Relaxed surfaces of YInTe3 (Cmc21)

Miller indices refer to the conventional cell with roughly a = 4.2 Å, b = 20.6 Å, c = 7.5 Å. A slab's termination, or an adsorbate's site, needn't be the most stable one. Unless it was free, the lattice is the bulk crystal's, which may come from another functional.

A (010) slab (2 In, 6 Te and 2 Y atoms), relaxed in r2SCAN+rVV10 with the first 2 atoms held:
10
Lattice="4.2672 0 0 0 7.6162 0 0 0 22.5435" pbc="T T F"
Te 2.134 6.512 11.06
Te 0 2.704 11.484
Te 0 4.866 7.641
Te 2.134 1.321 7.728
In 0 7.399 8.785
Y 2.134 3.814 9.527
Y 0 0.006 13.017
In 2.134 3.59 13.759
Te 0 5.129 14.816
Te 2.134 1.057 14.903
